Relaxed structures from a DFT study of these cases:
- the reaction Co* + CH3COOH(g) → Co(CH3COO)* + 0.5 H2(g) at the added Co atom (originally bonded to 3 Co) on Co(0001) with an adatom
- the reaction Co(CH3COO)* → Co(CH3COO)(g) at the added Co atom (originally bonded to 3 Co) on Co(0001) with an adatom
- the reaction Co* + CH3COOH(g) → Co(CH3COO)(g) + 0.5 H2(g) at the added Co atom (originally bonded to 3 Co) on Co(0001) with an adatom
- the etch reaction Co(s) + CH3COOH(g) → Co(CH3COO)(g) + 0.5 H2(g) of bulk Co (P63/mmc)
- the added Co atom (originally bonded to 3 Co) carrying 1 CH3COO on Co(0001) with an adatom

They can include metastable forms and reference structures, such as a clean host or a free molecule. Learned potentials proposed many of the starting structures, and made any amorphous part.

A slab (2 C, 76 Co, 3 H and 2 O atoms, net moment 133.7 μB), relaxed in r2SCAN+rVV10 with the first 25 atoms held:
83
Lattice="12.3167 0 0 6.1583 10.6666 0 0 0 25" pbc="T T F"
Co 0 0 6
Co 2.463 0 6
Co 4.927 0 6
Co 7.39 0 6
Co 9.853 0 6
Co 1.232 2.133 6
Co 3.695 2.133 6
Co 6.158 2.133 6
Co 8.622 2.133 6
Co 11.085 2.133 6
Co 2.463 4.267 6
Co 4.927 4.267 6
Co 7.39 4.267 6
Co 9.853 4.267 6
Co 12.317 4.267 6
Co 3.695 6.4 6
Co 6.158 6.4 6
Co 8.622 6.4 6
Co 11.085 6.4 6
Co 13.548 6.4 6
Co 4.927 8.533 6
Co 7.39 8.533 6
Co 9.853 8.533 6
Co 12.317 8.533 6
Co 14.78 8.533 6
Co 7.404 1.404 7.927
Co 9.868 1.424 7.946
Co 3.688 3.536 7.945
Co 11.116 3.562 7.926
Co 4.93 5.688 7.937
Co 7.41 5.673 7.944
Co 16.008 7.814 7.949
Co 8.645 7.864 7.928
Co 2.445 1.419 7.955
Co 4.95 1.419 7.955
Co 12.314 1.416 7.958
Co 6.187 3.57 7.989
Co 8.613 3.582 7.954
Co 13.561 3.573 7.954
Co 9.869 5.698 7.959
Co 12.335 5.701 7.974
Co 14.776 5.695 7.962
Co 6.151 7.846 7.952
Co 11.078 7.829 7.963
Co 13.552 7.796 7.959
Co 12.333 9.938 7.955
Co 7.391 9.963 7.952
Co 9.879 9.962 7.964
Co 14.81 9.955 7.957
Co 17.271 9.977 7.962
Co 3.705 2.12 9.897
Co 6.184 2.145 9.886
Co 8.64 2.118 9.877
Co 11.1 2.116 9.908
Co 13.548 2.143 9.912
Co 9.884 4.214 9.899
Co 4.922 4.282 9.882
Co 12.311 4.285 9.949
Co 14.768 4.282 9.918
Co 6.154 6.417 9.873
Co 15.986 6.405 9.912
Co 8.569 6.462 9.886
Co 12.309 8.519 9.937
Co 14.752 8.536 9.922
Co 17.22 8.548 9.914
Co 7.384 8.554 9.921
Co 8.633 10.646 9.917
Co 11.063 10.644 9.938
Co 6.17 10.664 9.945
Co 13.525 10.659 9.906
Co 16.02 10.651 9.921
Co 11.084 6.389 10.026
Co 13.537 6.403 9.994
Co 9.86 8.497 10.007
Co 7.46 4.306 10.248
Co 9.489 5.511 11.664
O 6.908 3.932 12.115
C 7.494 4.281 13.177
O 8.578 4.949 13.222
H 6.731 2.799 14.488
C 6.862 3.881 14.475
H 5.867 4.324 14.533
H 7.464 4.201 15.32

A slab (2 C, 76 Co, 3 H and 2 O atoms, net moment 134.1 μB), relaxed in r2SCAN+rVV10 with the first 25 atoms held:
83
Lattice="12.3167 0 0 6.1583 10.6666 0 0 0 25" pbc="T T F"
Co 0 0 6
Co 2.463 0 6
Co 4.927 0 6
Co 7.39 0 6
Co 9.853 0 6
Co 1.232 2.133 6
Co 3.695 2.133 6
Co 6.158 2.133 6
Co 8.622 2.133 6
Co 11.085 2.133 6
Co 2.463 4.267 6
Co 4.927 4.267 6
Co 7.39 4.267 6
Co 9.853 4.267 6
Co 12.317 4.267 6
Co 3.695 6.4 6
Co 6.158 6.4 6
Co 8.622 6.4 6
Co 11.085 6.4 6
Co 13.548 6.4 6
Co 4.927 8.533 6
Co 7.39 8.533 6
Co 9.853 8.533 6
Co 12.317 8.533 6
Co 14.78 8.533 6
Co 9.851 1.433 7.941
Co 3.687 3.521 7.94
Co 11.097 3.534 7.903
Co 4.914 5.699 7.926
Co 7.387 5.668 7.922
Co 9.849 5.697 7.937
Co 8.64 7.848 7.927
Co 7.393 9.95 7.922
Co 12.307 9.924 7.929
Co 14.791 9.935 7.94
Co 2.461 1.409 7.96
Co 4.955 1.416 7.954
Co 7.416 1.409 7.954
Co 12.336 1.414 7.96
Co 13.546 3.507 7.967
Co 6.171 3.576 7.968
Co 8.622 3.553 8.023
Co 12.322 5.675 7.963
Co 14.778 5.652 7.953
Co 6.142 7.823 7.952
Co 11.061 7.812 7.956
Co 13.538 7.797 7.958
Co 16.02 7.824 7.968
Co 9.865 9.933 7.971
Co 17.242 9.925 7.952
Co 9.857 0.016 9.898
Co 12.302 0.01 9.924
Co 3.676 2.118 9.918
Co 6.135 2.138 9.859
Co 11.092 2.122 9.91
Co 4.926 4.277 9.881
Co 9.965 4.274 9.874
Co 12.343 4.276 9.936
Co 14.775 4.265 9.912
Co 6.144 6.409 9.895
Co 13.56 6.417 9.937
Co 16.006 6.423 9.919
Co 8.54 6.469 9.882
Co 7.366 8.548 9.935
Co 12.301 8.541 9.924
Co 14.79 8.534 9.925
Co 8.616 10.646 9.93
Co 11.04 10.637 9.931
Co 13.528 10.652 9.874
Co 1.238 2.137 9.994
Co 11.102 6.437 10.009
Co 17.227 8.544 10.006
Co 8.615 2.133 10.051
Co 9.849 8.486 10.069
Co 7.457 4.315 10.171
Co 9.587 5.625 11.654
O 7.81 3.088 11.776
C 8.479 3.324 12.849
O 9.116 4.388 13.052
H 9.152 1.444 13.499
C 8.504 2.241 13.876
H 7.508 1.816 13.997
H 8.897 2.608 14.819

A slab (2 C, 76 Co, 3 H and 2 O atoms, net moment 133.9 μB), relaxed in r2SCAN+rVV10 with the first 25 atoms held:
83
Lattice="12.3167 0 0 6.1583 10.6666 0 0 0 25" pbc="T T F"
Co 0 0 6
Co 2.463 0 6
Co 4.927 0 6
Co 7.39 0 6
Co 9.853 0 6
Co 1.232 2.133 6
Co 3.695 2.133 6
Co 6.158 2.133 6
Co 8.622 2.133 6
Co 11.085 2.133 6
Co 2.463 4.267 6
Co 4.927 4.267 6
Co 7.39 4.267 6
Co 9.853 4.267 6
Co 12.317 4.267 6
Co 3.695 6.4 6
Co 6.158 6.4 6
Co 8.622 6.4 6
Co 11.085 6.4 6
Co 13.548 6.4 6
Co 4.927 8.533 6
Co 7.39 8.533 6
Co 9.853 8.533 6
Co 12.317 8.533 6
Co 14.78 8.533 6
Co 12.329 1.454 7.941
Co 6.146 3.529 7.945
Co 8.606 3.55 7.904
Co 14.781 5.704 7.923
Co 11.083 7.822 7.907
Co 16.028 7.849 7.936
Co 7.396 9.957 7.939
Co 12.321 9.962 7.939
Co 17.251 9.993 7.943
Co 2.448 1.412 7.958
Co 4.935 1.418 7.955
Co 7.37 1.425 7.966
Co 9.885 1.461 7.966
Co 3.7 3.538 7.953
Co 11.129 3.581 7.95
Co 13.549 3.579 7.975
Co 4.923 5.701 7.965
Co 7.381 5.699 8.005
Co 9.852 5.687 7.958
Co 12.339 5.674 7.959
Co 6.16 7.794 7.955
Co 8.628 7.783 7.97
Co 13.584 7.831 7.971
Co 9.861 9.941 7.957
Co 14.806 9.979 7.95
Co 2.476 0.013 9.923
Co 4.913 0.023 9.923
Co 9.836 0.004 9.931
Co 12.306 0.015 9.896
Co 3.671 2.128 9.922
Co 8.597 2.077 9.937
Co 13.523 2.166 9.942
Co 7.369 4.208 9.87
Co 9.81 4.174 9.898
Co 4.906 4.261 9.901
Co 14.734 4.288 9.918
Co 16.003 6.391 9.893
Co 11.114 6.472 9.897
Co 4.923 8.527 9.897
Co 9.835 8.541 9.93
Co 14.783 8.522 9.936
Co 7.393 8.57 9.874
Co 12.322 8.562 9.906
Co 13.544 10.665 9.922
Co 6.125 2.123 9.974
Co 11.083 2.117 9.96
Co 13.514 6.395 9.987
Co 12.228 4.293 10.09
Co 6.134 6.405 10.091
Co 8.685 6.401 10.085
Co 10.423 5.319 11.688
O 7.473 6.066 11.665
C 7.864 5.664 12.819
O 9.076 5.423 13.068
H 6.267 4.55 13.607
C 6.821 5.458 13.863
H 6.11 6.282 13.85
H 7.272 5.339 14.843

A molecule (2 C, 1 Co, 3 H and 2 O atoms, net moment 2 μB), relaxed in r2SCAN+rVV10:
8
pbc="F F F"
Co 2.009 1.875 0.135
O 0.068 1.542 0.025
C 0.324 0.291 0.019
C -0.789 -0.708 -0.053
O 1.528 -0.092 0.077
H -0.762 -1.332 0.84
H -0.626 -1.364 -0.908
H -1.752 -0.213 -0.134

A molecule (2 C, 1 Co, 3 H and 2 O atoms, net moment 2 μB), relaxed in r2SCAN+rVV10:
8
pbc="F F F"
Co -0.673 0.687 -2.576
O 0.816 0.545 -1.204
C -0.075 0.13 -0.41
C 0.255 -0.264 0.995
O -1.282 0.035 -0.822
H 1.273 0.018 1.246
H -0.455 0.195 1.681
H 0.141 -1.346 1.09
